Relaxed structures from a DFT study of O on Se's site beside a vacancy of Se in the same plane in free-standing monolayer 2H-WSe2

They can include metastable forms and reference structures, such as a clean host or a free molecule. Learned potentials proposed many of the starting structures, and made any amorphous part.

A slab (OSe70W36), relaxed in rev-vdW-DF2:
107
Lattice="19.8263 0 0 -9.9132 17.1701 0 0 0 19" pbc="T T F"
Se -0.017 1.892 7.628
Se -1.671 4.754 7.683
Se 16.543 1.921 7.842
Se 3.309 1.922 7.887
Se 1.633 4.782 7.857
Se 14.881 4.794 7.908
Se -3.32 7.608 7.901
Se 0.011 7.61 7.888
Se -1.649 10.499 7.943
Se -8.275 16.204 7.902
Se -4.947 16.215 7.94
Se 8.268 16.202 7.906
Se 6.609 1.921 7.973
Se 9.919 1.92 7.992
Se 13.23 1.919 7.959
Se 4.944 4.784 7.975
Se 8.256 4.778 8.009
Se 11.566 4.778 7.989
Se 3.306 7.616 7.979
Se 6.603 7.629 8.014
Se 9.905 7.629 8.013
Se 13.206 7.631 7.975
Se -4.963 10.487 7.967
Se 1.661 10.484 7.974
Se 4.958 10.484 8.009
Se 8.254 10.484 8.011
Se 11.558 10.486 7.996
Se -6.614 13.348 7.966
Se 6.611 13.348 7.989
Se 9.907 13.339 7.971
Se -3.302 13.355 7.967
Se 0.01 13.358 7.977
Se 3.314 13.352 7.993
Se -1.643 16.224 7.977
Se 1.663 16.223 7.983
Se 4.967 16.219 7.955
W -1.544 2.904 9.389
W -0.011 0.13 9.496
W 1.517 2.819 9.459
W -0.136 5.632 9.473
W -3.171 5.651 9.502
W 3.278 0.019 9.577
W 6.596 0.006 9.642
W 13.249 0.018 9.645
W 16.569 0.05 9.582
W 4.915 2.865 9.627
W 14.951 2.89 9.578
W 3.237 5.687 9.631
W 13.253 5.722 9.644
W -1.65 8.542 9.575
W 1.629 8.548 9.63
W -4.941 8.56 9.631
W -3.302 11.435 9.638
W -0.001 11.433 9.643
W -8.274 14.329 9.629
W -4.965 14.317 9.637
W 8.275 14.336 9.641
W 9.922 0.007 9.663
W 8.254 2.862 9.673
W 11.593 2.869 9.661
W 6.584 5.716 9.685
W 9.92 5.72 9.688
W 4.937 8.569 9.685
W 8.255 8.581 9.698
W 11.572 8.581 9.679
W -6.605 11.447 9.659
W 3.298 11.439 9.674
W 6.608 11.452 9.687
W 9.912 11.451 9.677
W -1.651 14.309 9.651
W 1.661 14.314 9.664
W 4.973 14.329 9.661
O -0.046 1.972 10.476
Se 3.154 1.935 11.231
Se 16.735 2.048 11.201
Se 1.423 4.65 11.209
Se -3.236 7.516 11.247
Se -0.067 7.485 11.234
Se -8.327 16.316 11.245
Se 6.562 1.91 11.326
Se 9.93 1.914 11.343
Se 13.31 1.942 11.301
Se 4.881 4.747 11.329
Se 11.613 4.768 11.346
Se 15.026 4.77 11.253
Se 3.247 7.58 11.331
Se 13.254 7.617 11.336
Se -1.653 10.435 11.295
Se -4.937 10.467 11.322
Se 1.627 10.451 11.329
Se -3.313 13.349 11.319
Se -0.002 13.343 11.33
Se -6.621 13.381 11.321
Se 3.316 13.365 11.344
Se 6.63 13.393 11.344
Se 9.919 13.391 11.332
Se -5.003 16.243 11.297
Se -1.663 16.222 11.33
Se 1.68 16.234 11.334
Se 5.024 16.277 11.307
Se 8.326 16.331 11.258
Se 8.25 4.762 11.361
Se 6.587 7.619 11.372
Se 9.923 7.627 11.37
Se 4.944 10.487 11.362
Se 8.262 10.502 11.37
Se 11.577 10.499 11.353

A slab (OSe70W36, charge -1, net moment 1 μB), relaxed in rev-vdW-DF2:
107
Lattice="19.8263 0 0 -9.9132 17.1701 0 0 0 19" pbc="T T F"
Se 0.022 1.863 7.609
Se -1.668 4.741 7.69
Se 16.527 1.902 7.832
Se 3.312 1.927 7.898
Se 1.61 4.785 7.898
Se 14.896 4.796 7.933
Se -3.317 7.627 7.905
Se 0.009 7.624 7.9
Se -1.647 10.517 7.948
Se -8.263 16.188 7.9
Se 8.266 16.187 7.903
Se 6.611 1.924 7.993
Se 9.921 1.922 8.012
Se 13.236 1.923 7.977
Se 4.935 4.782 7.998
Se 8.254 4.777 8.032
Se 11.57 4.774 8.006
Se 3.297 7.611 8.004
Se 6.597 7.623 8.039
Se 9.905 7.623 8.034
Se 13.21 7.627 7.991
Se -4.961 10.49 7.976
Se 1.659 10.485 7.992
Se 4.953 10.477 8.028
Se 8.251 10.476 8.029
Se 11.559 10.48 8.009
Se -6.609 13.343 7.973
Se 6.606 13.339 8
Se 9.908 13.329 7.979
Se -3.299 13.363 7.976
Se 0.013 13.366 7.991
Se 3.312 13.35 8.01
Se -4.943 16.218 7.95
Se -1.641 16.23 7.992
Se 1.663 16.227 7.999
Se 4.96 16.213 7.965
W -1.534 2.846 9.354
W -0.003 0.109 9.483
W 1.513 2.794 9.468
W -3.129 5.702 9.516
W -0.199 5.685 9.505
W 3.279 0.017 9.583
W 16.566 0.046 9.58
W 4.915 2.862 9.648
W 14.965 2.879 9.592
W -4.936 8.566 9.641
W -1.651 8.571 9.584
W -3.301 11.445 9.646
W -4.964 14.319 9.646
W 8.274 14.326 9.645
W 11.556 14.321 9.633
W 6.597 0.007 9.657
W 9.924 0.008 9.681
W 13.25 0.017 9.659
W 8.255 2.86 9.694
W 11.596 2.868 9.68
W 3.23 5.684 9.652
W 6.579 5.71 9.708
W 9.924 5.714 9.709
W 13.255 5.72 9.656
W 1.619 8.552 9.65
W 4.93 8.566 9.707
W 8.254 8.576 9.718
W 11.576 8.578 9.694
W -6.603 11.446 9.669
W -0.003 11.443 9.656
W 3.295 11.44 9.692
W 6.605 11.447 9.702
W 9.913 11.446 9.689
W -1.651 14.315 9.664
W 1.661 14.318 9.679
W 4.972 14.327 9.674
O -0.037 1.928 10.477
Se 3.152 1.93 11.244
Se 16.758 2.044 11.207
Se 1.386 4.651 11.208
Se -8.328 16.308 11.245
Se 6.562 1.907 11.345
Se 13.321 1.944 11.315
Se 15.056 4.782 11.251
Se -3.224 7.542 11.272
Se -0.088 7.514 11.271
Se 13.263 7.614 11.347
Se -4.935 10.471 11.332
Se -1.656 10.453 11.307
Se 1.622 10.457 11.345
Se -6.62 13.38 11.329
Se -3.314 13.355 11.329
Se -0.002 13.35 11.344
Se 9.919 13.388 11.338
Se -5.007 16.243 11.307
Se -1.663 16.223 11.345
Se 5.03 16.278 11.317
Se 8.327 16.326 11.251
Se 9.934 1.913 11.363
Se 4.873 4.741 11.352
Se 8.251 4.76 11.381
Se 11.622 4.765 11.366
Se 3.235 7.576 11.351
Se 6.583 7.616 11.391
Se 9.927 7.625 11.386
Se 4.94 10.487 11.38
Se 8.263 10.5 11.383
Se 11.58 10.498 11.364
Se 3.316 13.368 11.358
Se 6.631 13.392 11.354
Se 1.684 16.237 11.351
